Relaxed structures: NaTaO3/AgTaO3 on LaGaO3(001)

Each layer is strained to the substrate's lattice, and an alloy is one ordered cell. In a superlattice, the layers' middles were held while the interfaces relaxed.

A superlattice of the two layers (Ag11Na13O72Ta24), relaxed in r2SCAN:
120
Lattice="5.509 0 0 0 5.509 0 0 0.3756 46.9772" pbc="T T T"
Ta 5.502 0.069 0.004
Ta 2.761 2.823 0.004
O 3.898 1.135 0.199
O 4.366 3.889 0.199
O 0.3 0.028 1.978
Ag 2.739 0.036 1.97
Ag 0.016 2.791 1.97
O 2.455 2.782 1.978
O 4.342 1.65 3.746
O 3.922 4.404 3.746
Ta 0.002 0.065 3.952
Ta 2.753 2.819 3.952
O 1.59 1.231 4.156
O 1.165 3.985 4.156
Ag 2.771 0.099 5.927
O 5.236 0.102 5.927
O 3.028 2.856 5.927
Ag 5.492 2.854 5.927
O 1.161 1.729 7.711
O 1.594 4.484 7.711
Ta 0 0.137 7.903
Ta 2.755 2.891 7.903
O 3.915 1.298 8.094
O 4.348 4.053 8.094
O 0.267 0.171 9.878
Ag 2.74 0.171 9.878
Ag 0.015 2.925 9.878
O 2.487 2.925 9.878
O 4.348 1.798 11.663
O 3.915 4.552 11.663
Ta 0 0.205 11.854
Ta 2.755 2.959 11.854
O 1.594 1.366 12.046
O 1.161 4.121 12.046
Ag 2.769 0.239 13.83
O 5.242 0.239 13.83
O 3.022 2.994 13.83
Ag 5.494 2.994 13.83
O 1.162 1.864 15.613
O 1.591 4.618 15.604
Ta 0.002 0.275 15.807
Ta 2.756 3.03 15.803
O 3.918 1.438 16.005
O 4.345 4.192 16.001
O 0.282 0.296 17.78
Ag 2.738 0.301 17.782
Ag 0.016 3.063 17.786
O 2.469 3.07 17.779
O 4.348 1.935 19.546
O 3.905 4.704 19.575
Ta 5.498 0.316 19.758
Ta 2.749 3.06 19.751
O 1.588 1.515 19.983
O 1.199 4.297 19.996
Na 2.776 0.279 21.68
O 5.188 0.374 21.715
O 3.068 3.128 21.714
Ag 5.495 3.106 21.724
O 1.169 1.974 23.452
O 1.608 4.747 23.459
Ta 0.021 0.309 23.673
Ta 2.753 3.067 23.678
O 3.932 1.567 23.93
O 4.319 4.338 23.954
Na 2.782 0.212 25.609
O 0.359 0.469 25.615
Na 5.488 2.965 25.617
O 2.394 3.209 25.616
O 3.931 1.558 27.295
O 4.332 4.313 27.291
Ta 0.006 0.351 27.557
Ta 2.753 3.104 27.558
O 1.176 1.955 27.824
O 1.578 4.709 27.819
O 5.138 0.31 29.5
Na 2.74 0.484 29.501
O 3.126 3.067 29.5
Na 0.015 3.24 29.502
O 1.184 1.945 31.173
O 1.571 4.699 31.173
Ta 0 0.376 31.442
Ta 2.755 3.13 31.442
O 3.938 1.561 31.711
O 4.325 4.316 31.711
O 0.374 0.446 33.384
Na 5.49 3.01 33.384
O 2.38 3.2 33.384
Na 2.774 5.764 33.384
O 3.938 1.561 35.057
O 4.325 4.316 35.057
Ta 0 0.376 35.326
Ta 2.755 3.13 35.326
O 1.184 1.945 35.595
O 1.571 4.699 35.595
O 5.135 0.306 37.268
Na 2.735 0.496 37.268
O 3.129 3.06 37.268
Na 0.019 3.25 37.268
O 1.184 1.944 38.944
O 1.57 4.699 38.944
Ta 5.508 0.38 39.21
Ta 2.756 3.134 39.21
O 3.938 1.561 39.476
O 4.326 4.315 39.476
O 0.367 0.443 41.153
Na 5.497 3.026 41.153
O 2.387 3.197 41.153
Na 2.767 5.78 41.153
O 3.929 1.554 42.838
O 4.334 4.309 42.838
Ta 5.506 0.404 43.098
Ta 2.758 3.159 43.097
O 1.175 1.955 43.358
O 1.58 4.71 43.357
Na 2.736 0.545 45.039
O 3.107 3.053 45.041
Na 0.019 3.299 45.039
O 5.157 5.807 45.041
O 1.184 1.933 46.702
O 1.571 4.687 46.702
